Relaxed point defects in Mg5CdS6 (C2/m)

Each is one defect in a periodic cell, named by the atoms that it adds and removes. Nearby atoms may have rearranged, and its site needn't be the most stable one. Unless it was free, the lattice is the bulk crystal's, which may come from another functional.

Ge in place of one Mg atom (Cd8GeMg39S48, charge +2), relaxed in r2SCAN:
96
Lattice="-4.3141 0 12.1224 6.4355 -11.1427 0.0075 6.4355 11.1427 0.0075" pbc="T T T"
Mg 6.435 -7.387 0.007
Mg 3.218 -5.571 0.003
Mg 6.435 -3.744 0.006
Mg 9.619 -1.854 0.01
Ge 0 0 -0.001
Mg 6.436 0 0.007
Mg 3.252 1.854 0.003
Mg 9.619 1.854 0.011
Mg 6.436 3.743 0.007
Mg 3.218 5.571 0.003
Mg 6.436 7.387 0.006
S 0.981 -1.776 1.399
S 10.897 0 1.407
S 0.981 1.775 1.399
S 4.265 -7.481 1.497
S 7.564 -5.597 1.495
S 4.246 -3.666 1.505
S 7.493 -1.889 1.506
S 4.336 0 1.481
S 7.493 1.888 1.506
S 4.246 3.665 1.505
S 7.564 5.597 1.495
S 4.265 7.481 1.497
Cd 5.36 -5.578 3.043
Mg 8.579 -3.704 3.047
Mg 5.354 -1.868 3.046
Mg 5.354 1.867 3.045
Mg 8.579 3.704 3.047
Cd 5.36 5.577 3.043
Mg 5.351 -9.26 3.07
Mg 2.191 -3.782 3.105
Cd 2.164 0 3.069
Cd 8.504 0 3.091
Mg 2.191 3.782 3.105
Mg 5.352 9.26 3.07
S 6.476 -7.489 4.558
S 3.167 -5.608 4.611
S 6.457 -3.674 4.575
S 3.234 -1.916 4.564
S 9.673 -1.876 4.565
S -0.056 0 4.576
S 6.346 0 4.614
S 3.234 1.916 4.564
S 9.674 1.876 4.566
S 6.457 3.673 4.575
S 3.168 5.607 4.612
S 6.476 7.489 4.558
Mg 4.278 -7.436 6.068
Mg 1.061 -5.572 6.064
Mg 4.278 -3.745 6.068
Mg 1.069 -1.838 6.06
Mg 7.487 -1.838 6.076
Mg -2.157 0 6.06
Mg 4.279 0 6.068
Mg 1.069 1.838 6.06
Mg 7.487 1.838 6.076
Mg 4.279 3.744 6.068
Mg 1.061 5.571 6.064
Mg 4.279 7.436 6.068
S 5.389 -5.608 7.524
S 2.211 0 7.521
S 5.39 5.607 7.524
S 2.082 -7.49 7.578
S 2.1 -3.674 7.56
S -1.117 -1.876 7.57
S 5.323 -1.916 7.571
S 8.613 0 7.559
S -1.117 1.875 7.57
S 5.323 1.916 7.571
S 2.1 3.673 7.561
S 2.082 7.489 7.578
Mg 6.366 -3.782 9.031
Cd 0.053 0 9.044
Mg 6.366 3.78 9.031
Mg 3.205 -9.261 9.066
Cd 3.197 -5.578 9.093
Mg -0.022 -3.704 9.089
Mg 3.203 -1.868 9.09
Cd 6.393 0 9.067
Mg 3.203 1.867 9.09
Mg -0.022 3.704 9.089
Cd 3.197 5.577 9.093
Mg 3.205 9.26 9.066
S 4.292 -7.481 10.638
S 0.993 -5.597 10.641
S 4.311 -3.666 10.63
S 1.064 -1.889 10.629
S 1.064 1.888 10.63
S 4.311 3.665 10.63
S 0.993 5.597 10.641
S 4.292 7.481 10.638
S 7.575 -1.776 10.736
S -2.34 0 10.728
S 4.221 0 10.654
S 7.575 1.777 10.735
Mg -1.062 -1.855 12.125

Ge in place of one Mg atom (Cd8GeMg39S48), relaxed in r2SCAN:
96
Lattice="-4.3141 0 12.1224 6.4355 -11.1427 0.0075 6.4355 11.1427 0.0075" pbc="T T T"
Mg 6.436 -7.399 0.008
Mg 3.219 -5.571 0.005
Mg 6.437 -3.729 0.008
Mg 9.643 -1.844 0.017
Ge 0.001 0.001 0
Mg 6.437 0 0.008
Mg 9.644 1.845 0.017
Mg 6.436 3.729 0.008
Mg 3.218 5.572 0.005
Mg 6.437 7.399 0.009
S 4.261 -7.471 1.502
S 7.557 -5.565 1.484
S 4.262 -3.675 1.497
S 1.059 -1.943 1.521
S 7.472 -1.904 1.505
S 4.339 0 1.481
S 10.723 0.001 1.533
S 1.058 1.944 1.521
S 7.473 1.905 1.505
S 4.261 3.676 1.497
S 7.557 5.565 1.484
S 4.261 7.471 1.501
Mg 5.352 -9.268 3.049
Cd 5.361 -5.571 3.037
Mg 8.573 -3.702 3.043
Mg 5.354 -1.869 3.037
Cd 2.137 0 3.03
Mg 5.354 1.87 3.036
Mg 8.574 3.702 3.043
Cd 5.361 5.572 3.037
Mg 5.353 9.269 3.049
Mg 2.152 -3.727 3.051
Cd 8.557 0 3.058
Mg 2.152 3.727 3.051
S 6.454 -7.467 4.581
S 3.159 -5.571 4.593
S 6.454 -3.671 4.58
S 3.237 -1.898 4.574
S 9.672 -1.908 4.59
S -0.06 0 4.584
S 6.374 0.001 4.596
S 3.237 1.898 4.574
S 9.672 1.908 4.591
S 6.453 3.671 4.58
S 3.159 5.572 4.592
S 6.454 7.467 4.58
Mg 4.279 -7.408 6.069
Mg 1.061 -5.571 6.066
Mg 4.28 -3.728 6.07
Mg 1.062 -1.842 6.062
Mg 7.496 -1.841 6.077
Mg -2.156 0 6.062
Mg 4.279 0 6.069
Mg 1.062 1.842 6.062
Mg 7.497 1.842 6.077
Mg 4.279 3.729 6.069
Mg 1.061 5.572 6.066
Mg 4.28 7.409 6.069
S 5.399 -5.572 7.547
S -1.114 -1.907 7.549
S 2.185 0 7.543
S -1.113 1.908 7.549
S 5.399 5.572 7.546
S 2.105 -7.467 7.559
S 2.105 -3.671 7.559
S 5.321 -1.898 7.565
S 8.62 0 7.555
S 5.321 1.898 7.565
S 2.105 3.672 7.559
S 2.105 7.468 7.559
Mg 3.206 -9.268 9.089
Cd 3.198 -5.571 9.102
Mg -0.015 -3.701 9.096
Mg 6.407 -3.727 9.088
Mg 3.205 -1.869 9.102
Cd 0.002 0 9.081
Cd 6.421 0 9.108
Mg 3.204 1.87 9.102
Mg -0.015 3.703 9.096
Mg 6.407 3.728 9.088
Cd 3.197 5.572 9.102
Mg 3.207 9.268 9.09
S 4.298 -7.471 10.638
S 4.298 -3.675 10.642
S 1.086 -1.905 10.634
S 7.5 -1.943 10.618
S -2.164 0 10.605
S 1.085 1.905 10.634
S 7.501 1.943 10.618
S 4.298 3.675 10.641
S 4.298 7.471 10.638
S 1.001 -5.565 10.655
S 4.22 0.001 10.657
S 1.001 5.566 10.655
Mg -1.085 -1.844 12.123
Mg -1.085 1.845 12.123

Ge in place of one Mg atom (Cd8GeMg39S48, charge +1, atomic moments summing to 0.6 μB), relaxed in r2SCAN:
96
Lattice="-4.3141 0 12.1224 6.4355 -11.1427 0.0075 6.4355 11.1427 0.0075" pbc="T T T"
Mg 3.218 -5.571 0.003
Mg 6.436 -3.737 0.007
Mg 9.63 -1.851 0.011
Ge 0.003 -0.002 0.003
Mg 6.436 0 0.007
Mg 9.631 1.851 0.01
Mg 6.436 3.737 0.007
Mg 3.218 5.571 0.003
S 4.261 -7.476 1.498
S 7.561 -5.583 1.489
S 4.254 -3.67 1.502
S 1.022 -1.864 1.461
S 7.484 -1.896 1.504
S 4.337 0 1.48
S 10.81 0 1.469
S 1.023 1.864 1.462
S 7.484 1.896 1.504
S 4.255 3.669 1.501
S 7.561 5.583 1.489
S 4.261 7.476 1.499
Cd 5.36 -5.575 3.04
Mg 8.576 -3.705 3.045
Mg 5.356 -1.867 3.043
Mg 5.356 1.867 3.042
Mg 8.576 3.705 3.045
Cd 5.36 5.575 3.04
Mg 5.353 -9.263 3.061
Mg 2.166 -3.742 3.069
Cd 2.151 0 3.051
Cd 8.546 0 3.063
Mg 2.165 3.741 3.068
Mg 5.352 9.263 3.061
S 6.465 -7.48 4.57
S 3.162 -5.588 4.599
S 6.456 -3.672 4.576
S 3.236 -1.907 4.57
S 9.673 -1.891 4.575
S -0.06 0 4.579
S 6.363 0 4.6
S 3.236 1.907 4.57
S 9.673 1.89 4.575
S 6.456 3.673 4.576
S 3.161 5.588 4.599
S 6.465 7.48 4.57
Mg 4.279 -7.42 6.068
Mg 1.061 -5.571 6.064
Mg 4.279 -3.739 6.068
Mg 1.066 -1.837 6.063
Mg 7.492 -1.837 6.073
Mg -2.157 0 6.061
Mg 4.279 0 6.068
Mg 1.066 1.837 6.063
Mg 7.492 1.837 6.073
Mg 4.279 3.739 6.068
Mg 1.061 5.571 6.064
Mg 4.279 7.419 6.068
S 5.396 -5.588 7.537
S 2.194 0 7.535
S 5.396 5.587 7.537
S 2.093 -7.48 7.565
S 2.102 -3.672 7.559
S -1.116 -1.89 7.561
S 5.322 -1.907 7.566
S 8.617 0 7.557
S -1.116 1.89 7.561
S 5.322 1.906 7.566
S 2.102 3.672 7.559
S 2.093 7.48 7.565
Mg 3.203 -9.263 9.076
Cd 3.198 -5.575 9.095
Mg -0.019 -3.705 9.091
Mg 6.393 -3.741 9.068
Mg 3.202 -1.867 9.093
Cd 0.012 0 9.072
Cd 6.408 0 9.087
Mg 3.201 1.867 9.093
Mg -0.019 3.705 9.091
Mg 6.394 3.74 9.069
Cd 3.198 5.574 9.095
Mg 3.204 9.263 9.075
S 4.296 -7.476 10.637
S 0.997 -5.582 10.647
S 4.303 -3.67 10.635
S 1.074 -1.896 10.631
S 1.074 1.896 10.631
S 4.302 3.67 10.635
S 0.997 5.582 10.647
S 4.296 7.476 10.638
S 7.534 -1.866 10.674
S -2.253 0 10.669
S 4.22 0 10.656
S 7.534 1.867 10.673
Mg 2.121 -7.392 12.128
Mg -1.071 -1.852 12.124
Mg -1.072 1.852 12.125
Mg 2.121 7.391 12.128

Ge in place of one Mg atom (Cd4GeMg19S24, charge +2), loosely relaxed in HSE06:
48
Lattice="-5.3748 5.5714 6.0574 -5.3748 -5.5714 6.0574 7.4962 5.5714 6.0725" pbc="T T T"
Mg -1.088 1.875 3.055
S -3.208 -1.889 4.538
S -3.21 1.892 4.54
S 0.027 3.672 4.533
S -0.049 0.001 4.577
Mg -2.137 0.002 6.037
Mg -2.133 3.711 6.03
Mg 1.061 1.827 6.059
Mg 4.257 3.715 6.088
S -4.405 -3.805 7.431
S -4.4 3.803 7.434
S -4.208 0.001 7.522
S -1.066 5.57 7.484
S 5.541 5.575 7.45
S -1.126 -1.923 7.566
S -1.125 1.925 7.567
S 2.1 3.676 7.582
Cd -6.39 0.002 9.038
Mg -0.069 3.768 9.032
Mg -0.075 7.37 9.024
Cd -0.035 0 9.054
Mg -3.179 1.8 9.15
Mg 3.208 1.876 9.067
Mg -6.461 3.7 9.11
Cd -3.216 5.572 9.124
Cd 3.136 5.574 9.14
Mg -3.176 -1.792 9.152
S -5.351 1.901 10.591
S -2.128 3.648 10.61
S -2.127 7.498 10.609
S -8.795 0.001 10.726
S -2.186 0.003 10.694
S 1.148 1.774 10.741
S 0.955 5.576 10.653
S 1.151 9.379 10.742
Mg -4.314 0.002 12.117
Mg -7.508 1.86 12.087
Mg -1.119 1.862 12.147
Mg -4.313 3.746 12.117
Mg 2.122 3.76 12.123
Mg -1.115 5.573 12.139
Mg 2.121 7.388 12.125
S -3.277 1.901 13.643
S -0.043 3.681 13.636
S -3.203 5.573 13.6
S -0.045 7.466 13.637
Mg -2.165 3.698 15.123
Ge -3.254 5.569 18.184

Ge in place of one Mg atom (Cd4GeMg19S24, charge +1, atomic moments summing to 0.6 μB), relaxed in HSE06:
48
Lattice="-5.3748 5.5714 6.0574 -5.3748 -5.5714 6.0574 7.4962 5.5714 6.0725" pbc="T T T"
Mg -1.09 1.876 3.048
S -3.21 -1.902 4.552
S -0.064 0.002 4.58
S -3.21 1.906 4.554
S 0.015 3.669 4.554
Mg -2.154 0.002 6.046
Mg 1.055 1.83 6.061
Mg -2.141 3.721 6.05
Mg 4.256 3.723 6.072
Ge 7.492 5.57 6.071
S -4.364 -3.711 7.508
S -4.24 0.002 7.523
S -4.364 3.716 7.506
S -1.051 5.573 7.512
S 5.441 5.573 7.507
S -1.125 -1.909 7.562
S -1.127 1.915 7.563
S 2.094 3.673 7.566
Mg -3.215 -1.833 9.117
Cd -6.43 0.004 9.065
Cd -0.03 0.002 9.074
Mg -3.216 1.837 9.118
Mg 3.196 1.876 9.073
Mg -6.465 3.7 9.106
Mg -0.047 3.736 9.066
Cd -3.228 5.574 9.11
Cd 3.168 5.574 9.114
Mg -0.049 7.408 9.063
S -5.361 1.907 10.611
S -2.139 3.659 10.619
S -2.139 7.488 10.62
S -8.71 0.003 10.678
S -2.211 0.002 10.667
S 1.095 1.867 10.668
S 0.976 5.575 10.655
S 1.096 9.281 10.669
Mg -4.32 0.003 12.117
Mg -7.517 1.854 12.109
Mg -1.118 1.853 12.13
Mg -4.32 3.745 12.118
Mg 2.115 3.757 12.124
Mg -1.109 5.574 12.132
Mg 2.115 7.389 12.125
S -3.281 1.906 13.625
S -0.056 3.673 13.628
S -3.202 5.573 13.597
S -0.057 7.477 13.628
Mg -2.176 3.699 15.131

Ge in place of one Mg atom (Cd4GeMg19S24), relaxed in HSE06:
48
Lattice="-5.3748 5.5714 6.0574 -5.3748 -5.5714 6.0574 7.4962 5.5714 6.0725" pbc="T T T"
Mg -1.076 1.883 3.047
S -3.189 -1.902 4.573
S -0.06 0.008 4.598
S -3.192 1.929 4.575
S 0.03 3.674 4.579
Ge -5.37 -5.558 6.06
Mg -5.367 -1.821 6.061
Mg -2.155 0.015 6.06
Mg -5.367 1.845 6.059
Mg 1.066 1.843 6.067
Mg -2.141 3.74 6.064
Mg 4.276 3.739 6.073
S -4.254 0.013 7.526
S -1.03 5.584 7.53
S -4.303 -3.617 7.593
S -1.111 -1.889 7.556
S -1.111 1.916 7.563
S -4.301 3.64 7.588
S 2.104 3.673 7.56
S 5.354 5.585 7.574
Mg -3.212 -1.833 9.115
Cd -6.428 0.013 9.08
Cd -0.004 0.012 9.097
Mg -3.214 1.858 9.117
Mg 3.211 1.882 9.091
Mg -6.451 3.712 9.099
Mg -0.029 3.74 9.078
Cd -3.236 5.582 9.096
Cd 3.189 5.585 9.114
Mg -0.027 7.428 9.076
S -8.598 0.007 10.618
S -5.347 1.925 10.636
S 1.063 1.955 10.602
S -2.13 3.68 10.631
S -2.129 7.485 10.633
S 1.062 9.211 10.604
S -2.211 0.012 10.663
S 1.016 5.583 10.668
Mg -4.309 0.013 12.125
Mg -7.519 1.854 12.12
Mg -1.099 1.858 12.13
Mg -4.306 3.75 12.126
Mg -1.085 5.581 12.131
S -3.269 1.921 13.616
S -0.049 3.669 13.622
S -3.179 5.583 13.596
S -0.051 7.497 13.618
Mg -2.166 3.711 15.145

Sb in place of one Mg atom (Cd4Mg19S24Sb, charge +3), loosely relaxed in r2SCAN:
48
Lattice="-5.3748 5.5714 6.0574 -5.3748 -5.5714 6.0574 7.4962 5.5714 6.0725" pbc="T T T"
Mg -1.097 1.908 3.095
S -3.221 -1.891 4.543
S -3.22 1.893 4.541
S 0.04 3.688 4.533
S -0.053 0.001 4.557
Mg -2.136 0.001 6.03
Mg -2.092 3.683 6.017
Mg 1.061 1.828 6.057
Mg 4.213 3.685 6.104
S -4.374 -3.755 7.475
S -4.192 0 7.531
S -4.378 3.759 7.473
S -1.101 5.572 7.469
S 5.462 5.573 7.522
S -1.126 -1.914 7.567
S -1.125 1.917 7.567
S 2.082 3.687 7.587
Cd -6.353 0.001 9.019
Cd -0.049 0.001 9.016
Mg 3.22 1.905 9.026
Mg -0.104 3.795 8.996
Mg -0.105 7.346 8.995
Mg -3.149 -1.775 9.182
Mg -3.15 1.778 9.18
Mg -6.474 3.666 9.154
Cd -3.2 5.574 9.163
Cd 3.103 5.571 9.157
S -5.334 1.884 10.593
S -2.127 3.655 10.611
S 0.942 5.572 10.647
S -2.125 7.491 10.612
S -8.706 0 10.654
S -2.153 0.002 10.705
S 1.12 1.826 10.698
S 1.122 9.324 10.703
Mg -4.313 0 12.119
Sb 2.123 0.008 12.116
Mg -7.467 1.89 12.074
Mg -4.313 3.747 12.117
Mg 2.122 3.789 12.126
Mg -1.118 5.573 12.144
Mg 2.122 7.353 12.126
Mg -1.159 1.891 12.16
S -3.291 1.887 13.644
S -0.034 3.683 13.634
S -3.201 5.575 13.616
S -0.033 7.464 13.634
Mg -2.155 3.671 15.082

Sb in place of one Mg atom (Cd4Mg19S24Sb, charge -1), loosely relaxed in r2SCAN:
48
Lattice="-5.3748 5.5714 6.0574 -5.3748 -5.5714 6.0574 7.4962 5.5714 6.0725" pbc="T T T"
Sb -1.078 2.694 3.011
S -3.162 -1.899 4.549
S -3.259 2.017 4.587
S -0.017 -0.117 4.673
S 0.324 3.558 4.995
Mg -2.112 -0.003 6.033
Mg 4.25 3.671 6.071
Mg -2.138 3.765 6.134
Mg 1.08 5.6 6.147
Mg 1.117 1.684 6.197
S -4.195 -0.001 7.442
S 5.354 5.45 7.426
S -4.271 -3.556 7.5
S -4.367 3.676 7.535
S -1.09 -1.921 7.559
S -1.136 1.87 7.592
S -1.072 5.582 7.562
S 2.178 3.671 7.667
Mg -3.281 1.853 9.033
Mg -3.182 -1.854 9.094
Cd -6.454 -0.084 9.072
Cd -0.019 -0.033 9.08
Mg 3.24 1.853 9.123
Mg -6.45 3.737 9.072
Mg -0.014 3.692 9.079
Cd -3.35 5.608 9.076
Cd 3.313 5.607 9.083
Mg -0.019 7.428 9.081
S -2.209 3.672 10.485
S -2.248 -0.032 10.603
S -5.367 1.824 10.592
S 1.098 1.866 10.565
S 1.036 5.583 10.601
S -2.097 7.437 10.608
S 1.059 9.222 10.598
S -8.713 0 10.701
Mg -1.156 1.683 11.965
Mg 2.103 3.76 12.022
Mg -1.12 5.601 12.013
Mg 2.076 0 12.127
Mg -7.481 1.848 12.067
Mg -4.285 3.674 12.082
Mg 2.07 7.422 12.153
S -0.356 3.559 13.158
S -3.317 1.868 13.607
S -3.164 5.538 13.612
S -0.045 7.396 13.627
Mg -2.229 3.719 15.122

Sb in place of one Mg atom (Cd4Mg19S24Sb, charge -3), loosely relaxed in r2SCAN:
48
Lattice="-5.3748 5.5714 6.0574 -5.3748 -5.5714 6.0574 7.4962 5.5714 6.0725" pbc="T T T"
Sb -1.021 3.023 3.752
S -3.132 -1.949 4.565
S -3.607 1.745 4.6
S -0.03 -0.108 4.66
S 1.007 3.674 4.863
Mg -2.187 0.045 5.933
Mg 4.257 3.719 6.016
Mg 1.07 1.674 6.146
Mg -2.355 3.75 6.062
S -4.155 -3.698 7.404
S -1.02 5.503 7.449
S 5.361 5.47 7.448
S -1.053 -1.94 7.519
S -4.175 -0.049 7.482
S -1.114 1.896 7.494
S -4.405 3.626 7.531
S 2.203 3.624 7.687
Mg -3.105 -1.93 8.89
Mg -3.256 1.823 9.023
Cd -0.001 -0.007 9.059
Cd -6.482 0.058 9.064
Mg -0.048 3.686 9.054
Mg -6.487 3.775 9.067
Cd 3.251 5.507 9.075
Cd -3.362 5.634 9.064
Mg 0.023 7.368 9.064
Mg 3.204 1.867 9.152
S -2.244 3.66 10.447
S -8.895 0.018 10.63
S -2.099 0.102 10.605
S -5.351 1.887 10.585
S 1.058 1.934 10.593
S 0.954 5.465 10.613
S -1.952 7.348 10.573
S 1.031 9.213 10.573
Mg -7.509 1.78 12.04
Mg -1.14 5.518 12.007
Mg 2.034 0.043 12.145
Mg -1.084 1.787 12.058
Mg -4.295 3.707 12.073
Mg 1.967 7.341 12.127
Mg -4.273 0.138 12.155
Mg 1.996 3.682 12.248
S -0.354 3.664 13.317
S -3.318 1.901 13.576
S -3.196 5.55 13.591
S -0.069 7.432 13.609
Mg -2.173 3.661 15.151

Sb in place of one Mg atom (Cd4Mg19S24Sb, charge -2, atomic moments summing to 0.5 μB), loosely relaxed in r2SCAN:
48
Lattice="-5.3748 5.5714 6.0574 -5.3748 -5.5714 6.0574 7.4962 5.5714 6.0725" pbc="T T T"
S -3.149 -1.929 4.545
S -0.027 -0.09 4.662
S -3.429 1.877 4.701
S 0.394 3.602 5.019
Mg -2.131 0.01 6.007
Mg -2.14 3.712 6.04
Mg 4.26 3.717 6.056
Mg 7.469 5.582 6.095
Mg 1.107 1.674 6.18
Mg 1.107 5.614 6.168
S -4.105 -3.693 7.385
S 5.366 5.483 7.438
S -4.152 -0.042 7.475
S -4.383 3.643 7.541
S -1.038 5.533 7.544
S -1.081 -1.928 7.563
S -1.124 1.883 7.576
S 2.197 3.662 7.676
Mg -3.263 1.845 9.02
Sb -6.452 -2.618 9.075
Mg -3.246 -1.906 9.055
Cd -0.018 -0.042 9.079
Cd -6.455 0.105 9.071
Mg 3.226 1.847 9.138
Mg -0.017 3.693 9.079
Mg -6.454 3.784 9.071
Cd -3.354 5.6 9.054
Cd 3.32 5.6 9.104
Mg -0.018 7.406 9.079
S -2.232 3.66 10.481
S -2.239 -0.028 10.592
S -5.342 1.865 10.617
S 1.088 1.882 10.58
S 1.002 5.534 10.613
S -2.094 7.454 10.607
S 1.045 9.213 10.594
S -8.756 -0.042 10.668
Mg -1.145 1.677 11.976
Mg -1.142 5.611 11.99
Mg -7.45 1.806 12.061
Mg -4.296 3.716 12.102
Mg 2.101 3.712 12.12
Mg 2.038 7.377 12.155
S -0.423 3.602 13.139
S -3.315 1.883 13.609
S -3.169 5.543 13.623
S -0.069 7.437 13.599
Mg -2.164 3.665 15.162

Sb in place of one Mg atom (Cd4Mg19S24Sb, atomic moments summing to 0.4 μB), relaxed in r2SCAN:
48
Lattice="-5.3748 5.5714 6.0574 -5.3748 -5.5714 6.0574 7.4962 5.5714 6.0725" pbc="T T T"
Sb -1.068 1.877 3.026
S -3.171 -1.897 4.56
S -3.274 1.935 4.635
S 0.062 3.736 4.607
S -0.024 -0.056 4.657
Mg 4.239 3.703 6.027
Mg -2.158 -0.013 6.087
Mg 1.073 1.84 6.09
Mg -2.167 3.76 6.099
S -4.242 -3.635 7.471
S -4.246 -0.001 7.533
S -4.34 3.678 7.549
S 5.384 5.516 7.464
S -0.995 5.58 7.523
S -1.084 -1.886 7.559
S -1.111 1.905 7.553
S 2.097 3.655 7.55
Mg -3.187 -1.838 9.071
Cd -6.446 0.042 9.081
Cd -0.01 0.016 9.089
Mg -3.224 1.88 9.074
Mg 3.206 1.883 9.105
Mg -6.445 3.683 9.082
Mg -0.01 3.704 9.088
Cd -3.201 5.558 9.073
Cd 3.18 5.554 9.105
Mg -0.01 7.448 9.089
S -8.644 -0.001 10.629
S -2.221 0.01 10.634
S -5.338 1.909 10.606
S 1.09 1.905 10.622
S -2.12 3.66 10.625
S -2.144 7.49 10.607
S 1.065 9.257 10.62
S 0.972 5.579 10.656
Mg -7.448 1.847 12.075
Mg -1.096 1.84 12.082
Mg 2.15 3.76 12.075
Mg -1.141 5.625 12.07
Mg -4.255 0.051 12.164
Mg -4.259 3.704 12.151
Mg 2.053 7.418 12.16
S -3.253 1.921 13.625
S -0.081 3.732 13.568
S -3.174 5.585 13.6
S -0.055 7.481 13.629
Mg -2.207 3.735 15.163
Mg -3.235 5.562 18.147

Sb in place of one Mg atom (Cd8Mg39S48Sb, charge +1), relaxed in r2SCAN:
96
Lattice="-4.3141 0 12.1224 6.4355 -11.1427 0.0075 6.4355 11.1427 0.0075" pbc="T T T"
S 10.749 -0.056 1.442
S 1.098 1.91 1.446
S 4.232 -7.431 1.462
S 7.552 -5.583 1.488
S 4.25 -3.663 1.492
S 1.037 -1.889 1.497
S 7.473 -1.911 1.499
S 4.35 0.004 1.477
S 7.489 1.899 1.508
S 4.27 3.669 1.49
S 7.559 5.578 1.485
S 4.255 7.466 1.495
Sb 5.357 -9.268 3.038
Cd 5.357 -5.514 3.038
Mg 2.138 -3.704 3.034
Mg 8.575 -3.704 3.041
Mg 5.357 -1.867 3.038
Cd 2.177 -0.023 3.033
Cd 8.536 -0.023 3.043
Mg 5.357 1.867 3.038
Mg 2.192 3.733 3.03
Mg 8.521 3.733 3.046
Cd 5.357 5.572 3.038
Mg 5.357 9.224 3.038
S 6.482 -7.43 4.613
S 3.161 -5.583 4.587
S 6.463 -3.664 4.584
S 3.241 -1.911 4.577
S 9.676 -1.889 4.578
S -0.036 -0.056 4.634
S 6.364 0.004 4.599
S 3.225 1.899 4.568
S 9.616 1.91 4.629
S 6.444 3.669 4.585
S 3.155 5.578 4.591
S 6.459 7.465 4.581
Mg 4.256 -7.386 6.117
Mg 4.285 -3.736 6.072
Mg 1.093 -1.888 6.104
Mg 7.492 -1.828 6.078
Mg 4.273 -0.008 6.072
Mg 1.089 1.831 6.105
Mg 7.427 1.835 6.119
Mg 4.271 3.738 6.071
Mg 1.094 5.633 6.11
Mg 7.493 5.566 6.075
Mg 4.285 7.412 6.07
Mg 4.273 11.114 6.11
S 5.409 -5.57 7.547
S 2.189 -0.007 7.549
S -1.113 1.9 7.548
S 2.093 -7.477 7.564
S 2.11 -3.69 7.566
S -1.112 -1.905 7.559
S 5.319 -1.903 7.567
S 8.612 0.004 7.558
S 5.302 1.902 7.573
S 2.103 3.678 7.559
S 5.399 5.573 7.551
S 2.109 7.488 7.564
Mg 3.2 -9.278 9.099
Cd 3.2 -5.585 9.099
Mg -0.018 -3.705 9.095
Mg 6.417 -3.705 9.103
Mg 3.2 -1.876 9.099
Cd -0.012 -0.004 9.092
Cd 6.412 -0.004 9.106
Mg 3.2 1.867 9.099
Mg -0.011 3.709 9.091
Mg 6.41 3.709 9.107
Cd 3.2 5.579 9.099
Mg 3.2 9.284 9.099
S 4.306 -7.476 10.634
S 4.29 -3.69 10.632
S 1.081 -1.903 10.631
S 7.511 -1.905 10.638
S -2.213 0.004 10.64
S 4.211 -0.007 10.649
S 1.098 1.902 10.625
S 7.513 1.9 10.65
S 4.296 3.678 10.639
S 1.001 5.573 10.647
S 4.29 7.488 10.634
S 0.991 -5.57 10.651
Mg 2.143 -7.386 12.081
Mg 2.114 -3.735 12.125
Mg 5.306 -1.888 12.094
Mg -1.093 -1.828 12.119
Mg 2.127 -0.008 12.126
Mg -1.027 1.835 12.079
Mg 5.311 1.831 12.093
Mg 2.128 3.738 12.126
Mg -1.093 5.566 12.123
Mg 5.305 5.633 12.088
Mg 2.114 7.412 12.127
Mg 2.127 11.114 12.088

Sb in place of one Mg atom (Cd8Mg39S48Sb, charge +2, atomic moments summing to 0.7 μB), relaxed in r2SCAN:
96
Lattice="-4.3141 0 12.1224 6.4355 -11.1427 0.0075 6.4355 11.1427 0.0075" pbc="T T T"
S 4.259 -7.488 1.507
S 7.546 -5.589 1.495
S 4.246 -3.667 1.486
S 1.035 -1.88 1.502
S 7.476 -1.913 1.495
S 4.35 0.007 1.475
S 10.779 0.002 1.496
S 1.034 1.909 1.495
S 7.493 1.897 1.513
S 4.261 3.664 1.489
S 7.565 5.577 1.483
S 4.251 7.475 1.492
Sb 5.356 -9.272 3.038
Cd 5.356 -5.494 3.039
Mg 2.138 -3.704 3.034
Mg 8.574 -3.704 3.043
Mg 5.356 -1.87 3.039
Cd 2.2 -0.035 3.034
Cd 8.512 -0.035 3.044
Mg 5.356 1.867 3.038
Mg 2.204 3.742 3.032
Mg 8.509 3.742 3.045
Cd 5.356 5.574 3.039
Mg 5.357 9.205 3.039
S 6.453 -7.489 4.57
S 3.167 -5.588 4.582
S 6.467 -3.667 4.591
S 3.237 -1.913 4.582
S 9.677 -1.88 4.575
S -0.067 0.004 4.581
S 6.363 0.008 4.602
S 3.22 1.897 4.564
S 9.679 1.909 4.583
S 6.451 3.663 4.588
S 3.148 5.577 4.594
S 6.462 7.475 4.586
Mg 4.253 -7.379 6.129
Mg 4.287 -3.74 6.078
Mg 1.111 -1.911 6.121
Mg 7.49 -1.823 6.083
Mg 4.271 -0.01 6.076
Mg 1.098 1.832 6.119
Mg 7.386 1.83 6.145
Mg 4.27 3.74 6.074
Mg 7.494 5.565 6.078
Mg 1.112 5.669 6.135
Mg 4.285 7.417 6.075
Mg 4.272 11.107 6.122
S 5.418 -5.576 7.539
S -1.099 -1.895 7.543
S 2.182 -0.016 7.539
S -1.112 1.899 7.543
S 2.098 3.691 7.547
S 2.093 -7.488 7.552
S 2.114 -3.706 7.571
S 5.317 -1.903 7.57
S 8.61 0.017 7.55
S 5.284 1.903 7.585
S 5.398 5.575 7.553
S 2.114 7.509 7.574
Mg 3.199 -9.277 9.1
Cd 3.199 -5.599 9.1
Mg -0.016 -3.704 9.093
Mg 6.415 -3.703 9.106
Mg 3.199 -1.886 9.1
Cd -0.011 -0.004 9.093
Cd 6.409 -0.004 9.107
Mg 3.199 1.871 9.099
Mg -0.008 3.71 9.09
Mg 6.407 3.71 9.109
Cd 3.199 5.585 9.1
Mg 3.199 9.298 9.1
S 4.306 -7.489 10.647
S 4.284 -3.707 10.628
S 1.081 -1.902 10.629
S -2.212 0.018 10.649
S 1.114 1.903 10.614
S 1.001 5.575 10.647
S 4.285 7.508 10.626
S 0.981 -5.576 10.661
S 7.497 -1.895 10.656
S 4.216 -0.015 10.66
S 7.51 1.899 10.656
S 4.301 3.69 10.653
Mg 2.146 -7.379 12.07
Mg 2.112 -3.739 12.121
Mg 5.287 -1.912 12.078
Mg -1.092 -1.824 12.116
Mg 2.128 -0.01 12.123
Mg -0.987 1.83 12.055
Mg 5.301 1.832 12.082
Mg 2.128 3.74 12.125
Mg -1.096 5.565 12.122
Mg 5.287 5.669 12.064
Mg 2.114 7.416 12.124
Mg 2.127 11.107 12.078
